Relaxed surfaces of TlInP2 (I-42d)

Miller indices refer to the conventional cell with roughly a = 6.0 Å, c = 11.9 Å. A slab's termination, or an adsorbate's site, needn't be the most stable one. Unless it was free, the lattice is the bulk crystal's, which may come from another functional.

A (101) slab with O added as an adsorbate (8 In, 1 O, 16 P and 8 Tl atoms), relaxed in r2SCAN+rVV10 with the first 21 atoms held:
33
Lattice="5.9487 0 0 0 13.3033 0 0 0 25.0417" pbc="T T F"
Tl 3.45 1.543 5.945
P 5.215 12.123 6.306
P 0.889 0.114 7.116
P 4.335 7.335 7.128
Tl 5.548 9.631 7.131
In 2.986 12.042 7.976
P 4.483 3.276 8.33
In 5.626 5.553 8.363
P 1.697 9.943 8.632
In 5.937 1.331 9.238
In 3.027 7.888 9.284
P 1.53 5.96 10.011
P 4.372 12.748 9.981
Tl 3.059 3.833 10.442
Tl 5.927 10.715 10.494
P 1.462 1.952 11.249
P 4.437 8.692 11.293
Tl 2.952 13.233 12.048
Tl 0.084 6.812 12.1
P 4.505 4.684 12.53
P 1.397 11.2 12.56
In 0.047 2.74 13.254
In 2.864 9.22 13.26
P 4.636 0.719 13.968
In 2.634 5.054 14.16
P 1.461 7.319 14.223
In 5.697 11.764 14.382
Tl 2.43 0.902 15.422
P 1.345 3.306 15.394
P 3.898 10.285 15.358
O 1.047 11.152 16.064
P 2.509 11.637 16.446
Tl 0.209 8.775 16.709

A (101) slab with O added as an adsorbate (8 In, 1 O, 16 P and 8 Tl atoms), relaxed in r2SCAN+rVV10 with the first 21 atoms held:
33
Lattice="5.9487 0 0 0 13.3033 0 0 0 25.0417" pbc="T T F"
Tl 3.45 1.543 5.945
P 5.215 12.123 6.306
P 0.889 0.114 7.116
P 4.335 7.335 7.128
Tl 5.548 9.631 7.131
In 2.986 12.042 7.976
P 4.483 3.276 8.33
In 5.626 5.553 8.363
P 1.697 9.943 8.632
In 5.937 1.331 9.238
In 3.027 7.888 9.284
P 1.53 5.96 10.011
P 4.372 12.748 9.981
Tl 3.059 3.833 10.442
Tl 5.927 10.715 10.494
P 1.462 1.952 11.249
P 4.437 8.692 11.293
Tl 2.952 13.233 12.048
Tl 0.084 6.812 12.1
P 4.505 4.684 12.53
P 1.397 11.2 12.56
In 0.061 2.763 13.253
In 2.905 9.254 13.289
P 4.699 0.695 13.887
In 2.655 5.086 14.183
P 1.475 7.336 14.242
In 0.067 11.92 14.607
Tl 2.671 1.067 15.44
P 1.368 3.295 15.422
P 3.856 10.583 15.355
P 2.198 11.907 16.215
O 4.259 9.618 16.501
Tl 0.657 8.949 16.875

A (101) slab with O added as an adsorbate (8 In, 1 O, 16 P and 8 Tl atoms), relaxed in r2SCAN+rVV10 with the first 21 atoms held:
33
Lattice="5.9487 0 0 0 13.3033 0 0 0 25.0417" pbc="T T F"
Tl 3.45 1.543 5.945
P 5.215 12.123 6.306
P 0.889 0.114 7.116
P 4.335 7.335 7.128
Tl 5.548 9.631 7.131
In 2.986 12.042 7.976
P 4.483 3.276 8.33
In 5.626 5.553 8.363
P 1.697 9.943 8.632
In 5.937 1.331 9.238
In 3.027 7.888 9.284
P 1.53 5.96 10.011
P 4.372 12.748 9.981
Tl 3.059 3.833 10.442
Tl 5.927 10.715 10.494
P 1.462 1.952 11.249
P 4.437 8.692 11.293
Tl 2.952 13.233 12.048
Tl 0.084 6.812 12.1
P 4.505 4.684 12.53
P 1.397 11.2 12.56
In 0.063 2.743 13.27
In 2.911 9.244 13.297
P 4.592 0.747 13.954
In 2.637 5.101 14.171
P 1.457 7.362 14.254
In 5.774 11.866 14.407
P 1.341 3.343 15.427
P 3.887 10.44 15.409
Tl 2.619 1.046 15.711
P 2.059 11.642 16.015
Tl 0.186 8.937 16.974
O 1.595 11.055 17.346

A (101) slab with O added as an adsorbate (8 In, 1 O, 16 P and 8 Tl atoms), relaxed in r2SCAN+rVV10 with the first 21 atoms held:
33
Lattice="5.9487 0 0 0 13.3033 0 0 0 25.0417" pbc="T T F"
Tl 3.45 1.543 5.945
P 5.215 12.123 6.306
P 0.889 0.114 7.116
P 4.335 7.335 7.128
Tl 5.548 9.631 7.131
In 2.986 12.042 7.976
P 4.483 3.276 8.33
In 5.626 5.553 8.363
P 1.697 9.943 8.632
In 5.937 1.331 9.238
In 3.027 7.888 9.284
P 1.53 5.96 10.011
P 4.372 12.748 9.981
Tl 3.059 3.833 10.442
Tl 5.927 10.715 10.494
P 1.462 1.952 11.249
P 4.437 8.692 11.293
Tl 2.952 13.233 12.048
Tl 0.084 6.812 12.1
P 4.505 4.684 12.53
P 1.397 11.2 12.56
In 0.022 2.723 13.255
In 2.917 9.266 13.251
P 4.594 0.693 13.966
In 2.64 5.102 14.158
P 1.475 7.37 14.215
In 0.04 11.929 14.577
P 4.186 10.216 15.273
P 1.301 3.387 15.4
Tl 2.527 1.126 15.494
O 3.08 11.014 16.258
P 1.867 12.123 16.505
Tl 0.427 8.789 16.675

A (101) slab with S added as an adsorbate (8 In, 16 P, 1 S and 8 Tl atoms), relaxed in r2SCAN+rVV10 with the first 21 atoms held:
33
Lattice="5.9487 0 0 0 13.3033 0 0 0 25.0417" pbc="T T F"
Tl 3.45 1.543 5.945
P 5.215 12.123 6.306
P 0.889 0.114 7.116
P 4.335 7.335 7.128
Tl 5.548 9.631 7.131
In 2.986 12.042 7.976
P 4.483 3.276 8.33
In 5.626 5.553 8.363
P 1.697 9.943 8.632
In 5.937 1.331 9.238
In 3.027 7.888 9.284
P 1.53 5.96 10.011
P 4.372 12.748 9.981
Tl 3.059 3.833 10.442
Tl 5.927 10.715 10.494
P 1.462 1.952 11.249
P 4.437 8.692 11.293
Tl 2.952 13.233 12.048
Tl 0.084 6.812 12.1
P 4.505 4.684 12.53
P 1.397 11.2 12.56
In 0.056 2.756 13.256
In 2.905 9.259 13.269
P 4.696 0.682 13.898
In 2.67 5.088 14.185
P 1.508 7.338 14.23
In 0.074 11.902 14.632
P 3.792 10.634 15.327
Tl 2.641 1.072 15.418
P 1.367 3.313 15.417
P 2.173 11.931 16.245
S 4.16 9.28 16.825
Tl 1.186 8.401 17.067

A (101) slab with S added as an adsorbate (8 In, 16 P, 1 S and 8 Tl atoms), relaxed in r2SCAN+rVV10 with the first 21 atoms held:
33
Lattice="5.9487 0 0 0 13.3033 0 0 0 25.0417" pbc="T T F"
Tl 3.45 1.543 5.945
P 5.215 12.123 6.306
P 0.889 0.114 7.116
P 4.335 7.335 7.128
Tl 5.548 9.631 7.131
In 2.986 12.042 7.976
P 4.483 3.276 8.33
In 5.626 5.553 8.363
P 1.697 9.943 8.632
In 5.937 1.331 9.238
In 3.027 7.888 9.284
P 1.53 5.96 10.011
P 4.372 12.748 9.981
Tl 3.059 3.833 10.442
Tl 5.927 10.715 10.494
P 1.462 1.952 11.249
P 4.437 8.692 11.293
Tl 2.952 13.233 12.048
Tl 0.084 6.812 12.1
P 4.505 4.684 12.53
P 1.397 11.2 12.56
In 0.076 2.758 13.252
In 2.847 9.225 13.261
P 4.691 0.702 13.862
In 2.639 5.053 14.169
P 1.46 7.311 14.229
In 5.769 11.78 14.437
P 3.914 10.307 15.336
P 1.377 3.275 15.419
Tl 2.686 0.996 15.508
P 2.974 11.83 16.612
Tl 5.942 8.546 16.732
S 0.925 11.383 16.688

A (101) slab with S added as an adsorbate (8 In, 16 P, 1 S and 8 Tl atoms), relaxed in r2SCAN+rVV10 with the first 21 atoms held:
33
Lattice="5.9487 0 0 0 13.3033 0 0 0 25.0417" pbc="T T F"
Tl 3.45 1.543 5.945
P 5.215 12.123 6.306
P 0.889 0.114 7.116
P 4.335 7.335 7.128
Tl 5.548 9.631 7.131
In 2.986 12.042 7.976
P 4.483 3.276 8.33
In 5.626 5.553 8.363
P 1.697 9.943 8.632
In 5.937 1.331 9.238
In 3.027 7.888 9.284
P 1.53 5.96 10.011
P 4.372 12.748 9.981
Tl 3.059 3.833 10.442
Tl 5.927 10.715 10.494
P 1.462 1.952 11.249
P 4.437 8.692 11.293
Tl 2.952 13.233 12.048
Tl 0.084 6.812 12.1
P 4.505 4.684 12.53
P 1.397 11.2 12.56
In 0.029 2.74 13.23
In 2.956 9.262 13.299
P 4.631 0.676 13.938
In 2.64 5.181 14.134
P 1.463 7.396 14.214
In 5.857 11.79 14.539
Tl 2.676 1.407 15.387
P 1.243 3.495 15.394
P 4.249 10.031 15.355
S 1.63 12.453 16.31
Tl 0.621 8.627 16.873
P 2.873 10.78 16.865

A (101) slab with S added as an adsorbate (8 In, 16 P, 1 S and 8 Tl atoms), relaxed in r2SCAN+rVV10 with the first 21 atoms held:
33
Lattice="5.9487 0 0 0 13.3033 0 0 0 25.0417" pbc="T T F"
Tl 3.45 1.543 5.945
P 5.215 12.123 6.306
P 0.889 0.114 7.116
P 4.335 7.335 7.128
Tl 5.548 9.631 7.131
In 2.986 12.042 7.976
P 4.483 3.276 8.33
In 5.626 5.553 8.363
P 1.697 9.943 8.632
In 5.937 1.331 9.238
In 3.027 7.888 9.284
P 1.53 5.96 10.011
P 4.372 12.748 9.981
Tl 3.059 3.833 10.442
Tl 5.927 10.715 10.494
P 1.462 1.952 11.249
P 4.437 8.692 11.293
Tl 2.952 13.233 12.048
Tl 0.084 6.812 12.1
P 4.505 4.684 12.53
P 1.397 11.2 12.56
In 0.067 2.76 13.258
In 2.917 9.261 13.306
P 4.662 0.71 13.915
In 2.638 5.131 14.16
P 1.454 7.371 14.25
In 5.808 11.811 14.47
P 1.348 3.355 15.418
P 3.83 10.473 15.44
Tl 2.65 1.11 15.517
P 2.086 11.795 16.024
Tl 0.048 8.958 17.063
S 1.585 11.306 17.915

A (101) slab (8 In, 16 P and 8 Tl atoms), relaxed in r2SCAN+rVV10 with the first 21 atoms held:
32
Lattice="5.9487 0 0 0 13.3033 0 0 0 25.0417" pbc="T T F"
Tl 3.45 1.543 5.945
P 5.215 12.123 6.306
P 0.889 0.114 7.116
P 4.335 7.335 7.128
Tl 5.548 9.631 7.131
In 2.986 12.042 7.976
P 4.483 3.276 8.33
In 5.626 5.553 8.363
P 1.697 9.943 8.632
In 5.937 1.331 9.238
In 3.027 7.888 9.284
P 1.53 5.96 10.011
P 4.372 12.748 9.981
Tl 3.059 3.833 10.442
Tl 5.927 10.715 10.494
P 1.462 1.952 11.249
P 4.437 8.692 11.293
Tl 2.952 13.233 12.048
Tl 0.084 6.812 12.1
P 4.505 4.684 12.53
P 1.397 11.2 12.56
In 0.052 2.756 13.258
In 2.962 9.312 13.304
P 4.673 0.697 13.909
In 2.65 5.094 14.177
P 1.507 7.369 14.211
In 0.003 11.896 14.563
Tl 2.573 1.014 15.406
P 1.361 3.31 15.412
P 3.86 10.522 15.435
P 2.246 11.823 16.238
Tl 0.518 9.128 16.604

A (101) slab (8 In, 16 P and 8 Tl atoms), relaxed in HSE06+D4 with the first 21 atoms held:
32
Lattice="5.9487 0 0 0 13.3033 0 0 0 25.0417" pbc="T T F"
Tl 3.45 1.543 5.945
P 5.215 12.123 6.306
P 0.889 0.114 7.116
P 4.335 7.335 7.128
Tl 5.548 9.631 7.131
In 2.986 12.042 7.976
P 4.483 3.276 8.33
In 5.626 5.553 8.363
P 1.697 9.943 8.632
In 5.937 1.331 9.238
In 3.027 7.888 9.284
P 1.53 5.96 10.011
P 4.372 12.748 9.981
Tl 3.059 3.833 10.442
Tl 5.927 10.715 10.494
P 1.462 1.952 11.249
P 4.437 8.692 11.293
Tl 2.952 13.233 12.048
Tl 0.084 6.812 12.1
P 4.505 4.684 12.53
P 1.397 11.2 12.56
In 0.045 2.758 13.232
In 2.956 9.319 13.277
P 4.65 0.72 13.876
In 2.642 5.083 14.146
P 1.525 7.359 14.177
In 5.935 11.936 14.515
Tl 2.579 1.035 15.378
P 1.364 3.302 15.374
P 3.832 10.584 15.36
P 2.206 11.871 16.172
Tl 0.452 9.135 16.521

A (101) slab with O added as an adsorbate (8 In, 1 O, 16 P and 8 Tl atoms), relaxed in HSE06+D4 with the first 21 atoms held:
33
Lattice="5.9487 0 0 0 13.3033 0 0 0 25.0417" pbc="T T F"
Tl 3.45 1.543 5.945
P 5.215 12.123 6.306
P 0.889 0.114 7.116
P 4.335 7.335 7.128
Tl 5.548 9.631 7.131
In 2.986 12.042 7.976
P 4.483 3.276 8.33
In 5.626 5.553 8.363
P 1.697 9.943 8.632
In 5.937 1.331 9.238
In 3.027 7.888 9.284
P 1.53 5.96 10.011
P 4.372 12.748 9.981
Tl 3.059 3.833 10.442
Tl 5.927 10.715 10.494
P 1.462 1.952 11.249
P 4.437 8.692 11.293
Tl 2.952 13.233 12.048
Tl 0.084 6.812 12.1
P 4.505 4.684 12.53
P 1.397 11.2 12.56
In 0.054 2.766 13.226
In 2.9 9.259 13.266
P 4.678 0.716 13.854
In 2.65 5.077 14.152
P 1.503 7.322 14.197
In 0.033 11.947 14.557
P 3.822 10.62 15.313
Tl 2.665 1.087 15.397
P 1.369 3.296 15.384
P 2.172 11.95 16.142
O 4.216 9.67 16.468
Tl 0.61 8.87 16.915

A (101) slab with O added as an adsorbate (8 In, 1 O, 16 P and 8 Tl atoms), relaxed in HSE06+D4 with the first 21 atoms held:
33
Lattice="5.9487 0 0 0 13.3033 0 0 0 25.0417" pbc="T T F"
Tl 3.45 1.543 5.945
P 5.215 12.123 6.306
P 0.889 0.114 7.116
P 4.335 7.335 7.128
Tl 5.548 9.631 7.131
In 2.986 12.042 7.976
P 4.483 3.276 8.33
In 5.626 5.553 8.363
P 1.697 9.943 8.632
In 5.937 1.331 9.238
In 3.027 7.888 9.284
P 1.53 5.96 10.011
P 4.372 12.748 9.981
Tl 3.059 3.833 10.442
Tl 5.927 10.715 10.494
P 1.462 1.952 11.249
P 4.437 8.692 11.293
Tl 2.952 13.233 12.048
Tl 0.084 6.812 12.1
P 4.505 4.684 12.53
P 1.397 11.2 12.56
In 0.051 2.752 13.226
In 2.862 9.234 13.24
P 4.64 0.736 13.904
In 2.635 5.049 14.136
P 1.486 7.307 14.183
In 5.683 11.794 14.342
P 3.844 10.376 15.298
Tl 2.508 0.946 15.404
P 1.366 3.288 15.36
O 1.002 11.281 16.04
P 2.47 11.724 16.422
Tl 0.072 8.747 16.769
